Relaxed crystal structures

CuAl2O4 (P4122), relaxed in r2SCAN+U:
{"group": "P4_122", "cell": {"a": 5.615, "c": 8.335}, "sites": [["Cu", "4a", 0, 0.2407, 0], ["Al", "4b", 0.5, 0.2443, 0], ["Al", "4c", 0.2565, 0.2565, 0.375], ["O", "8d", -0.014, 0.2665, 0.2676], ["O", "8d", 0.5125, 0.2649, 0.2388]]}

ZnB2O4 (I-4), relaxed in r2SCAN+U:
{"group": "I-4", "cell": {"a": 4.201, "c": 6.571}, "sites": [["Zn", "2a", 0, 0, 0], ["B", "2b", 0, 0, 0.5], ["B", "2c", 0, 0.5, 0.25], ["O", "8g", 0.2495, 0.3488, 0.1259]]}

Na2Ta4O11 (R-3c), no spin, relaxed in r2SCAN+U:
{"group": "R-3c", "cell": {"a": 6.212, "c": 36.684}, "sites": [["Na", "12c", 0, 0, 0.3345], ["Ta", "6b", 0, 0, 0], ["Ta", "18e", 0.3633, 0, 0.25], ["O", "18e", 0.752, 0, 0.25], ["O", "12c", 0, 0, 0.0939], ["O", "36f", 0.421, 0.0558, 0.3027]]}

CuMg4O5 (C2/m), relaxed in r2SCAN+U:
{"group": "I2/m", "cell": {"a": 6.848, "b": 4.162, "c": 6.557, "beta": 91.83}, "sites": [["Cu", "2a", 0, 0, 0], ["Mg", "4i", 0.6011, 0, 0.8011], ["Mg", "4i", 0.2013, 0, 0.6035], ["O", "2b", 0, 0.5, 0], ["O", "4i", 0.3145, 0, 0.8949], ["O", "4i", 0.1011, 0, 0.294]]}

CuMg4O5 (Pnnm), relaxed in r2SCAN+U:
{"group": "Pnnm", "cell": {"a": 3.007, "b": 14.973, "c": 4.162}, "sites": [["Cu", "2a", 0, 0, 0], ["Mg", "4g", 0.0754, 0.2006, 0], ["Mg", "4g", 0.0462, 0.3997, 0], ["O", "2b", 0, 0, 0.5], ["O", "4g", 0.5889, 0.1035, 0], ["O", "4g", 0.5722, 0.3, 0]]}

CuNi4O5 (Pnnm), relaxed in r2SCAN+U:
{"group": "Pnnm", "cell": {"a": 2.981, "b": 14.888, "c": 4.159}, "sites": [["Cu", "2a", 0, 0, 0], ["Ni", "4g", 0.0602, 0.2006, 0], ["Ni", "4g", 0.0335, 0.3993, 0], ["O", "2b", 0, 0, 0.5], ["O", "4g", 0.5811, 0.103, 0], ["O", "4g", 0.5536, 0.2999, 0]]}

CuMg4O5 (Pnnm), relaxed in HSE06:
{"group": "Pnnm", "cell": {"a": 3.009, "b": 14.986, "c": 4.154}, "sites": [["Cu", "2a", 0, 0, 0], ["Mg", "4g", 0.079, 0.2006, 0], ["Mg", "4g", 0.0497, 0.3993, 0], ["O", "2b", 0, 0, 0.5], ["O", "4g", 0.5929, 0.1034, 0], ["O", "4g", 0.5759, 0.3, 0]]}

CuMg4O5 (P21/m), relaxed in r2SCAN+U:
{"group": "P2_1/m", "cell": {"a": 15.106, "b": 4.151, "c": 3.014, "beta": 93.92}, "sites": [["Cu", "2e", 0.0537, 0.25, 0.7028], ["Mg", "2e", 0.153, 0.75, 0.1585], ["Mg", "2e", 0.2534, 0.25, 0.6642], ["Mg", "2e", 0.3516, 0.75, 0.1987], ["Mg", "2e", 0.4507, 0.25, 0.7331], ["O", "2e", 0.0578, 0.75, 0.6433], ["O", "2e", 0.157, 0.25, 0.1186], ["O", "2e", 0.2529, 0.75, 0.6666], ["O", "2e", 0.3519, 0.25, 0.1995], ["O", "2e", 0.4505, 0.75, 0.733]]}

CuMg4O5 (C2/m), relaxed in r2SCAN+U:
{"group": "C2/m", "cell": {"a": 45.192, "b": 4.156, "c": 3.007, "beta": 89.74}, "sites": [["Cu", "2a", 0, 0, 0], ["Cu", "4i", 0.535, 0, 0.3724], ["Mg", "4i", 0.0685, 0, 0.7874], ["Mg", "4i", 0.6018, 0, 0.2586], ["Mg", "4i", 0.1346, 0, 0.7574], ["Mg", "4i", 0.6676, 0, 0.2556], ["Mg", "4i", 0.2006, 0, 0.7533], ["Mg", "4i", 0.7335, 0, 0.2511], ["O", "2b", 0, 0.5, 0], ["O", "4i", 0.0368, 0, 0.3043], ["O", "4i", 0.5697, 0, 0.749], ["O", "4i", 0.1017, 0, 0.2613], ["O", "4i", 0.6347, 0, 0.7579], ["O", "4i", 0.1676, 0, 0.2555], ["O", "4i", 0.7006, 0, 0.7533], ["O", "4i", 0.2335, 0, 0.2511]]}
